Computed properties of Y4N2STeSe (Cm)

Y4N2STeSe was derived from Y4N2STe2 (C2/m; itself a constructed crystal) by replacing 50% of the Te by Se in an ordered pattern.

VASP relaxed the cell in r2SCAN, with PBE PAW potentials (N, S, Se, Y_sv, Te), a 520 eV cutoff, Gaussian smearing of 0.02 eV. That geometry also served for the hybrid HSE06 (VASP).

Computing times, on virtual CPUs of a shared Intel Xeon server
Method | k-points | One run
r2SCAN (VASP) | 7×7×7 | not given
GLLB-SC (GPAW) | 7×7×7 | 11 min on 8 CPUs
HSE06 (VASP) | 4×4×4 | not given
One run is the wall time to compute the 9-atom cell from scratch, at fixed geometry with those k-points, plus any analysis of its bands, orbitals and charges, which differs between methods. Semilocal runs correct the energies, forces and stresses of HSE06 (VASP) for a coarse k-mesh, and a single run's time leaves them out.

Spin-orbit coupling is left out of the properties listed below, though the crystal holds Te. The formation energy's elemental references include the S8 molecule. Optical values are for the mean permittivity over polarisations, from direct transitions, broadened by 0.1 eV or more, and lack excitons, local fields and phonons. They have a k-mesh of their own (10×10×10), which can leave them a few per cent off. For HSE06 they come from the transitions of r2SCAN, all moved by the difference between the direct gaps, which can jump by a few tenths of an eV where that gap changes its k-point or its bands. The onset of absorption is not the band gap. In tests on known crystals, it was typically 23% too low in PBEsol and 8% too low in r2SCAN, but 9% too high with the hybrid HSE06. The HSE06 k-mesh is coarse, which can put its gap about 0.05 eV off.

data_Y4N2STeSe
_symmetry_space_group_name_H-M 'Cm'
_symmetry_Int_Tables_number 8
_cell_length_a 13.553
_cell_length_b 3.968
_cell_length_c 10.291
_cell_angle_alpha 90
_cell_angle_beta 130.98
_cell_angle_gamma 90
loop_
_atom_site_label
_atom_site_fract_x
_atom_site_fract_y
_atom_site_fract_z
N1 0.3485 0 0.6423
N2 0.6471 0 0.3593
S1 0.0013 0 0.9959
Y1 0.2373 0 0.3609
Y2 0.7552 0 0.6416
Y3 0.4449 0 0.1321
Y4 0.5556 0 0.8508
Se1 0.1635 0 0.7729
Te1 0.8467 0 0.2441

Property | r2SCAN | HSE06
Band gap (eV) | 1.44 | 1.88
Formation energy (eV/atom) | −2.095 | n/a
Volume per atom (Å³) | 23.21 | n/a
Onset of strong absorption (10 per μm), in eV | 2.91 | 3.32

In r2SCAN the gap is indirect; the valence edge is mainly Te p; the conduction edge is mainly Y d. PBEsol in the program VASP disagrees on the band gap, giving 0.89 eV. WC in the program GPAW disagrees on the band gap, giving 0.90 eV. The hybrid DD-r2SCANH in the program VASP has no result, as it needs a permittivity, and no sound one was reached.

At 0 K, the machine-learned potential PET-OMat-S+D3(BJ) finds no imaginary vibration in a supercell of 36 atoms. Its r2SCAN energy of mixing from Y4N2STe2 and Y4N2SSe2 in the C2/m structure is +8 meV/atom.